Relaxed surfaces of Y3AuO6 (Cmmm)

Miller indices refer to the conventional cell with roughly a = 7.5 Å, b = 10.6 Å, c = 3.6 Å. A slab's termination, or an adsorbate's site, needn't be the most stable one. Unless it was free, the lattice is the bulk crystal's, which may come from another functional.

A (021) slab (4 Au, 24 O and 12 Y atoms), relaxed in PBEsol:
40
Lattice="7.3962 0 0 -3.6099 6.4555 0 0 0 25.636" pbc="T T F"
O 1.883 1.369 7.768
O 3.51 4.144 7.768
O -0.012 4.345 7.859
Au 3.591 2.232 8.4
Y -1.875 5.438 8.442
Y 0.027 2.261 8.482
Y 1.826 5.328 8.482
O 7.159 0.139 9.064
O 3.865 0.393 9.113
O 5.329 2.89 9.113
O 0.207 2.494 10.647
O 1.711 5.058 10.647
O -1.741 5.36 10.637
Y 3.687 0.039 11.307
Y 7.371 0.015 11.336
Y 5.552 3.218 11.307
Au 1.902 3.222 11.369
O 5.498 1.114 12.019
O 2.088 1.401 12.101
O 3.582 3.949 12.101
O -1.514 3.514 13.535
O -0.019 6.062 13.535
O -3.429 6.349 13.617
Y 1.991 0.969 14.329
Y 5.704 0.993 14.3
Au 0.166 4.241 14.267
Y 3.912 4.245 14.329
O 3.81 2.103 14.999
O 0.358 2.405 14.989
O 1.861 4.969 14.989
O 1.813 0.614 16.523
O 4.135 4.573 16.523
O 5.916 0.868 16.572
Y 3.943 2.025 17.194
Y 0.243 2.135 17.154
Au -1.523 5.231 17.236
Y 2.041 5.202 17.154
O 2.08 3.118 17.777
O -1.442 3.319 17.868
O 0.186 6.094 17.868

A (131) slab (10 Au, 60 O and 30 Y atoms), relaxed in PBEsol with the first 32 atoms held:
100
Lattice="7.3962 0 0 3.2591 16.0543 0 0 0 27.187" pbc="T T F"
O 3.609 3.304 11.433
O 8.936 11.331 11.433
O 3.232 6.105 11.99
O 8.559 14.133 11.99
Au 1.542 7.052 12.405
Y 5.241 7.052 12.405
Y 3.172 15.079 12.405
Au 6.87 15.079 12.405
O 7.25 7.998 12.819
O 5.181 16.025 12.819
O 5.518 2.48 13.426
O 1.545 2.772 13.377
O 3.45 10.508 13.426
O 6.872 10.799 13.377
Y 3.436 4.051 13.593
Y 7.134 4.051 13.593
Y 5.065 12.078 13.593
Y 8.763 12.078 13.593
O 5.326 5.33 13.81
O 1.353 5.621 13.761
O 3.258 13.357 13.81
O 6.68 13.648 13.761
O 7.018 0.104 14.368
O 4.949 8.131 14.368
Y 1.631 1.05 14.782
Au 5.329 1.05 14.782
Au 3.26 9.077 14.782
Y 6.958 9.077 14.782
O 3.64 1.996 15.196
O 8.967 10.023 15.196
O 3.262 4.798 15.754
O 8.59 12.825 15.754
O 7.133 1.659 7.768
Y 1.578 2.87 7.964
Au 5.363 2.51 8.071
O 3.658 3.502 8.186
O 5.325 14.566 8.637
O 7.346 6.543 8.657
O 3.421 6.905 8.767
O 8.87 14.877 8.755
Y 8.949 8.119 8.95
O 2.981 9.848 8.858
Y 3.429 15.822 8.993
Y 6.988 15.805 9.009
O 2.043 1.222 9.125
Y 5.457 7.83 9.084
O 7.098 9.247 9.118
O 3.054 11.283 9.106
O 1.464 4.159 9.592
O 6.981 12.268 9.684
Y 3.494 5.059 9.908
Y 9.009 12.895 9.905
Au 7.179 5.086 9.995
Au 5.249 13.113 10.021
O 5.495 5.982 10.442
O 3.524 14.014 10.479
O 7.231 0.781 10.949
O 5.105 8.769 11.005
O 3.849 0.506 11.052
O 1.812 8.456 11.057
Y 3.343 10.161 11.094
Y 6.952 10.305 11.052
Y 1.859 1.879 11.337
Y 5.463 2.107 11.296
O 6.975 3.684 11.39
O 5.057 11.665 11.37
O 7.292 4.417 15.797
Y 5.012 6.223 15.85
O 5.073 12.491 15.817
Y 1.408 5.994 15.891
O 3.022 7.595 16.135
Y 3.178 13.851 16.135
Y 6.787 13.995 16.093
O 8.318 15.7 16.13
O 7.037 7.321 16.238
O 5.025 15.387 16.182
O 1.376 2.12 16.745
O 6.606 10.142 16.708
Au 7.088 3.016 17.192
Au 4.881 11.043 17.166
Y 3.377 3.043 17.279
Y 8.517 11.261 17.282
O 3.149 11.888 17.503
O 5.408 3.942 17.595
Y 1.414 0.271 18.103
O 4.828 6.88 18.062
O 7.076 12.873 18.081
O 3.032 14.909 18.069
Y 6.702 8.334 18.194
Y 3.142 8.351 18.178
Y 8.577 16.037 18.237
O 7.149 14.308 18.329
O 3.45 1.197 18.42
O 8.656 9.279 18.432
O 6.921 1.559 18.53
O 4.805 9.59 18.55
O 3.213 4.599 19.001
Au 1.508 5.592 19.116
Y 5.293 5.232 19.223
O 7.134 6.443 19.418
